Relaxed surfaces of GeLi2Ni (F-43m)

Miller indices refer to the conventional cell with roughly a = 5.7 Å. A slab's termination, or an adsorbate's site, needn't be the most stable one. Unless it was free, the lattice is the bulk crystal's, which may come from another functional.

A (111) slab (3 Ge, 6 Li and 3 Ni atoms), relaxed in RPBE with the first 4 atoms held:
12
Lattice="4.1736 0 0 -2.0868 3.6144 0 0 0 23.4312" pbc="T T F"
Li 2.087 1.205 10.438
Ni 0 0 11.29
Ge 0 2.41 12.142
Li 2.087 1.205 12.993
Li 0 2.41 6.888
Ni 2.087 1.205 8.083
Ge 0 0 8.442
Li 0 2.41 9.504
Li 0 0 13.869
Ni 0 2.41 14.9
Ge 2.087 1.205 15.46
Li 0 0 16.532

A (111) slab with H added as an adsorbate (9 Ge, 1 H, 18 Li and 9 Ni atoms), relaxed in RPBE with the first 24 atoms held:
37
Lattice="0 7.2288 0 -6.2604 3.6144 0 0 0 23.4312" pbc="T T F"
Li 0 0 5.649
Li -2.087 3.614 5.649
Li -4.174 7.229 5.649
Ge -2.087 1.205 6.721
Ge -4.174 4.819 6.721
Ge 0 4.819 6.721
Ni -4.174 2.41 7.281
Ni 0 2.41 7.281
Ni -2.087 6.024 7.281
Li 0 0 8.313
Li -2.087 3.614 8.313
Li -4.174 7.229 8.313
Li -2.087 1.205 9.188
Li -4.174 4.819 9.188
Li 0 4.819 9.188
Ge -4.174 2.41 10.04
Ge 0 2.41 10.04
Ge -2.087 6.024 10.04
Ni 0 0 10.892
Ni -2.087 3.614 10.892
Ni -4.174 7.229 10.892
Li -2.087 1.205 11.743
Li -4.174 4.819 11.743
Li 0 4.819 11.743
Li -4.174 2.435 12.69
Li -6.238 6.011 12.69
Li -2.109 6.011 12.69
Ge -2.064 3.601 13.695
Ge -0.023 7.215 13.695
Ge -4.174 7.256 13.695
Ni -2.087 1.205 14.076
Ni 0 4.819 14.076
Ni -4.174 4.819 14.23
Li -4.174 2.55 15.336
Li -6.139 5.954 15.336
Li -2.208 5.954 15.336
H -4.174 4.819 15.798

A (111) slab with H added as an adsorbate (9 Ge, 1 H, 18 Li and 9 Ni atoms), relaxed in RPBE with the first 24 atoms held:
37
Lattice="0 7.2288 0 -6.2604 3.6144 0 0 0 23.4312" pbc="T T F"
Li -4.174 2.41 5.638
Li 0 2.41 5.638
Li -2.087 6.024 5.638
Ni -2.087 1.205 6.833
Ni -4.174 4.819 6.833
Ni 0 4.819 6.833
Ge 0 0 7.192
Ge -2.087 3.614 7.192
Ge -4.174 7.229 7.192
Li -4.174 2.41 8.254
Li 0 2.41 8.254
Li -2.087 6.024 8.254
Li -2.087 1.205 9.188
Li -4.174 4.819 9.188
Li 0 4.819 9.188
Ni 0 0 10.04
Ni -2.087 3.614 10.04
Ni -4.174 7.229 10.04
Ge -4.174 2.41 10.892
Ge 0 2.41 10.892
Ge -2.087 6.024 10.892
Li -2.087 1.205 11.743
Li -4.174 4.819 11.743
Li 0 4.819 11.743
Li -6.228 3.597 12.661
Li -2.119 3.597 12.661
Li -4.174 7.301 12.674
Ni -0.025 2.405 13.699
Ni -2.062 6.02 13.699
Ni -4.174 2.422 14.001
Ge -0.022 4.788 14.229
Ge -4.174 4.926 14.208
Ge -2.065 8.403 14.229
H -4.174 3.273 15.328
Li -2.096 3.604 15.316
Li -6.251 10.833 15.316
Li -4.174 7.25 15.359
